Relaxed structures from a DFT study of O on N's site in Si2N2O (Cmc21)

They can include metastable forms, forms that only their symmetry keeps from distorting, and reference structures, such as a clean host or a free molecule. Many lattices were held, and may come from another functional. Learned potentials proposed many of the starting structures, and made any amorphous part.

A supercell with the defect (31 N, 17 O and 32 Si atoms, charge -1), relaxed in r2SCAN:
80
Lattice="8.8847 5.501 0 4.4423 -8.2515 4.8559 4.4423 2.7505 -9.7118" pbc="T T T"
Si 10.495 6.321 -9.489
Si 7.285 -0.772 -7.281
Si 5.897 1.934 -7.298
Si 11.766 1.87 -7.283
Si 10.416 4.609 -7.237
O 4.379 1.425 -7.014
O 8.854 4.256 -6.894
N 10.809 6.127 -6.553
N 10.833 0.635 -6.536
N 6.926 0.744 -6.534
N 11.385 3.37 -6.525
N 6.294 3.453 -6.528
N 15.238 3.485 -6.529
O 9.143 -3.687 -5.083
Si 5.995 -1.863 -4.854
Si 11.793 -1.909 -4.857
Si 10.45 0.8 -4.864
Si 7.297 0.885 -4.856
Si 16.53 1.195 -4.941
Si 11.739 3.548 -4.86
Si 10.465 6.3 -4.901
Si 5.973 3.612 -4.834
O 13.343 -1.513 -4.63
O 8.884 1.152 -4.626
O 13.305 3.889 -4.586
N 11.527 -3.43 -4.08
N 6.472 -3.347 -4.121
N 10.819 -0.701 -4.094
N 6.91 -0.622 -4.099
N 11.367 2.042 -4.104
N 6.424 2.136 -4.052
N 10.816 4.789 -4.12
O 16.906 -0.034 -4.014
Si 16.16 -0.893 -2.742
Si 6.037 -3.597 -2.469
Si 11.759 -3.601 -2.391
Si 7.296 -0.821 -2.43
Si 10.453 -0.84 -2.417
Si 11.747 1.915 -2.432
Si 6.086 1.997 -2.358
Si 10.494 4.685 -2.442
O 13.33 1.613 -2.264
O 8.873 -1.162 -2.196
O 4.505 1.7 -2.188
O 8.915 4.437 -2.175
N 6.864 -4.909 -1.752
N 6.378 -2.082 -1.683
N 2.111 0.644 -1.697
N 6.947 0.678 -1.654
N 10.818 0.68 -1.66
N 11.369 3.417 -1.675
N 11.378 -2.076 -1.645
N 6.49 3.462 -1.518
Si 7.266 -4.739 -0.092
Si 1.654 0.944 -0.066
Si 5.988 -1.967 -0.01
Si 2.827 -1.869 -0.001
Si 11.752 -1.913 0.034
Si 7.272 0.775 0.03
Si 10.428 0.852 0.012
O 8.827 -4.35 0.215
O 4.418 -1.581 0.239
O 13.332 -1.61 0.262
O 8.846 1.149 0.274
N 6.957 -6.222 0.727
N 6.33 -3.498 0.714
N 1.881 -0.604 0.732
N 11.326 -3.399 0.824
N 6.966 -0.766 0.751
N 10.834 -0.646 0.771
N 6.244 1.913 0.776
N 11.331 2.122 0.761
Si 7.371 -6.317 2.388
Si 5.998 -3.62 2.405
Si 10.463 -0.8 2.447
Si 11.766 -3.529 2.513
O 4.411 -3.883 2.659
O 8.902 -1.184 2.687
N 6.938 -4.836 3.178
N 11.441 -1.986 3.219

A supercell with the defect (31 N, 17 O and 32 Si atoms, charge -1), relaxed in HSE06:
80
Lattice="8.8847 5.501 0 4.4423 -8.2515 4.8559 4.4423 2.7505 -9.7118" pbc="T T T"
Si 10.499 6.319 -9.486
Si 7.285 -0.771 -7.281
Si 5.9 1.935 -7.296
Si 11.763 1.874 -7.283
Si 10.42 4.614 -7.237
O 4.381 1.441 -7.015
O 8.854 4.279 -6.905
N 10.845 0.631 -6.532
N 6.918 0.74 -6.53
N 6.308 3.448 -6.523
N 11.372 3.367 -6.52
N 15.251 3.481 -6.525
N 10.823 6.127 -6.549
O 9.14 -3.706 -5.09
Si 5.996 -1.864 -4.854
Si 11.793 -1.911 -4.855
Si 10.453 0.798 -4.863
Si 7.296 0.883 -4.855
Si 16.525 1.192 -4.94
Si 11.737 3.547 -4.858
Si 10.467 6.298 -4.9
Si 5.976 3.608 -4.833
O 13.345 -1.532 -4.637
O 8.884 1.133 -4.636
O 13.305 3.873 -4.599
N 11.513 -3.426 -4.075
N 6.479 -3.341 -4.116
N 10.832 -0.696 -4.089
N 6.898 -0.618 -4.094
N 11.356 2.047 -4.099
N 10.828 4.793 -4.115
O 16.892 -0.035 -4.011
N 6.438 2.14 -4.047
Si 16.16 -0.89 -2.736
Si 6.038 -3.594 -2.468
Si 11.756 -3.597 -2.389
Si 7.293 -0.819 -2.429
Si 10.455 -0.837 -2.416
Si 11.745 1.917 -2.431
Si 6.088 1.999 -2.356
Si 10.495 4.687 -2.44
O 13.329 1.631 -2.274
O 8.872 -1.143 -2.208
O 4.504 1.717 -2.204
O 8.914 4.455 -2.185
N 6.852 -4.911 -1.749
N 6.388 -2.085 -1.679
N 2.123 0.64 -1.692
N 10.83 0.676 -1.656
N 11.357 3.415 -1.67
N 11.363 -2.079 -1.64
N 6.935 0.674 -1.65
N 6.5 3.458 -1.512
Si 7.264 -4.741 -0.091
Si 1.654 0.942 -0.065
Si 5.988 -1.968 -0.009
Si 2.823 -1.872 0.001
Si 11.749 -1.917 0.035
Si 7.271 0.772 0.031
Si 10.431 0.849 0.013
O 8.829 -4.371 0.203
O 4.415 -1.6 0.23
O 13.33 -1.63 0.249
O 8.848 1.127 0.263
N 6.942 -6.217 0.733
N 6.343 -3.494 0.717
N 1.885 -0.602 0.735
N 11.315 -3.397 0.829
N 6.952 -0.763 0.756
N 10.846 -0.644 0.775
N 6.258 1.916 0.781
N 11.319 2.125 0.766
Si 7.368 -6.315 2.389
Si 6.002 -3.618 2.406
Si 10.465 -0.798 2.448
Si 11.763 -3.529 2.515
O 4.414 -3.867 2.645
O 8.901 -1.164 2.674
N 6.929 -4.839 3.183
N 11.428 -1.991 3.224

A supercell with the defect (31 N, 17 O and 32 Si atoms, charge -1), relaxed in PBEsol:
80
Lattice="8.8847 5.501 0 4.4423 -8.2515 4.8559 4.4423 2.7505 -9.7118" pbc="T T T"
Si 10.497 6.337 -9.487
Si 7.285 -0.775 -7.283
Si 5.889 1.93 -7.304
Si 11.773 1.865 -7.287
Si 10.412 4.606 -7.241
O 4.375 1.397 -7.005
O 8.855 4.225 -6.871
N 10.796 6.135 -6.566
N 10.817 0.638 -6.545
N 6.933 0.748 -6.541
N 11.405 3.376 -6.537
N 6.278 3.456 -6.536
N 15.222 3.485 -6.537
O 9.144 -3.644 -5.07
Si 5.993 -1.862 -4.855
Si 11.8 -1.902 -4.858
Si 10.444 0.805 -4.868
Si 7.297 0.891 -4.859
Si 16.538 1.198 -4.944
Si 11.745 3.553 -4.863
Si 10.462 6.306 -4.906
Si 5.967 3.619 -4.838
O 13.345 -1.469 -4.612
O 8.882 1.187 -4.608
O 13.306 3.918 -4.56
N 6.461 -3.357 -4.127
N 11.548 -3.433 -4.087
N 10.802 -0.704 -4.102
N 6.927 -0.625 -4.106
N 11.382 2.039 -4.112
N 6.406 2.136 -4.057
N 10.801 4.787 -4.13
O 16.939 -0.046 -4.026
Si 16.165 -0.897 -2.747
Si 6.034 -3.605 -2.471
Si 11.765 -3.607 -2.392
Si 7.301 -0.827 -2.431
Si 10.449 -0.846 -2.419
Si 11.752 1.908 -2.435
Si 6.082 1.993 -2.357
Si 10.489 4.677 -2.446
O 8.873 -1.199 -2.175
O 13.331 1.573 -2.247
O 4.503 1.662 -2.165
O 8.914 4.392 -2.163
N 6.881 -4.913 -1.761
N 6.362 -2.082 -1.691
N 11.395 -2.074 -1.653
N 2.09 0.645 -1.704
N 6.965 0.68 -1.662
N 10.8 0.682 -1.668
N 11.389 3.42 -1.683
N 6.475 3.464 -1.519
Si 7.27 -4.734 -0.095
Si 1.644 0.952 -0.065
Si 5.985 -1.962 -0.012
Si 2.833 -1.86 -0.003
Si 11.757 -1.907 0.031
Si 7.274 0.783 0.029
Si 10.421 0.86 0.01
O 8.824 -4.314 0.233
O 13.334 -1.578 0.281
O 4.421 -1.548 0.261
O 8.843 1.184 0.296
N 6.974 -6.225 0.719
N 6.313 -3.502 0.705
N 6.984 -0.769 0.742
N 1.874 -0.601 0.726
N 11.338 -3.4 0.817
N 10.818 -0.647 0.763
N 6.222 1.915 0.765
N 11.343 2.124 0.754
Si 7.373 -6.323 2.387
Si 5.993 -3.625 2.402
Si 10.46 -0.807 2.445
Si 11.769 -3.537 2.508
O 4.409 -3.912 2.677
O 8.904 -1.222 2.707
N 6.952 -4.834 3.172
N 11.459 -1.987 3.209

A supercell with the defect (31 N, 17 O and 32 Si atoms, charge -1), relaxed in RPBE:
80
Lattice="8.8847 5.501 0 4.4423 -8.2515 4.8559 4.4423 2.7505 -9.7118" pbc="T T T"
Si 10.487 6.333 -9.481
Si 7.291 -0.78 -7.284
Si 5.887 1.924 -7.308
Si 11.785 1.856 -7.287
Si 10.403 4.592 -7.24
O 4.376 1.359 -7.018
O 8.852 4.173 -6.853
N 10.796 0.644 -6.554
N 10.77 6.132 -6.571
N 6.954 0.754 -6.546
N 11.433 3.38 -6.545
N 6.253 3.463 -6.545
N 15.198 3.492 -6.545
O 9.143 -3.606 -5.019
Si 5.988 -1.852 -4.855
Si 11.81 -1.888 -4.858
Si 10.44 0.817 -4.869
Si 7.304 0.902 -4.858
Si 16.54 1.206 -4.943
Si 11.752 3.564 -4.863
Si 10.455 6.313 -4.905
Si 5.96 3.63 -4.839
O 13.345 -1.413 -4.588
O 8.884 1.242 -4.593
O 13.307 3.974 -4.543
N 6.436 -3.364 -4.138
N 11.579 -3.433 -4.096
N 10.779 -0.704 -4.11
N 6.954 -0.629 -4.114
O 16.935 -0.064 -4.054
N 11.41 2.038 -4.12
N 6.38 2.134 -4.063
N 10.775 4.783 -4.136
Si 16.163 -0.913 -2.761
Si 6.028 -3.615 -2.472
Si 11.772 -3.615 -2.393
Si 10.445 -0.852 -2.42
Si 7.31 -0.835 -2.432
Si 11.758 1.903 -2.435
Si 6.072 1.984 -2.357
Si 10.479 4.667 -2.446
O 8.876 -1.248 -2.158
O 13.33 1.522 -2.227
O 4.5 1.599 -2.148
O 8.911 4.325 -2.149
N 6.902 -4.913 -1.771
N 6.342 -2.079 -1.701
N 11.422 -2.067 -1.661
N 2.046 0.657 -1.713
N 6.992 0.685 -1.669
N 10.774 0.691 -1.677
N 11.42 3.43 -1.691
N 6.444 3.469 -1.524
Si 7.274 -4.728 -0.099
Si 1.641 0.965 -0.06
Si 5.987 -1.955 -0.014
Si 11.761 -1.896 0.031
Si 2.849 -1.849 -0.004
Si 7.28 0.791 0.03
Si 10.413 0.874 0.009
O 8.82 -4.265 0.246
O 4.432 -1.5 0.277
O 13.334 -1.527 0.299
O 8.841 1.241 0.314
N 7 -6.231 0.709
N 6.29 -3.508 0.696
N 7.018 -0.776 0.733
N 1.872 -0.598 0.721
N 11.368 2.123 0.745
N 11.356 -3.401 0.81
N 10.792 -0.647 0.753
N 6.189 1.9 0.758
Si 7.376 -6.332 2.386
Si 5.99 -3.63 2.4
Si 10.458 -0.813 2.443
Si 11.773 -3.546 2.508
O 4.409 -3.953 2.691
O 8.911 -1.271 2.728
N 6.981 -4.826 3.163
N 11.492 -1.977 3.194
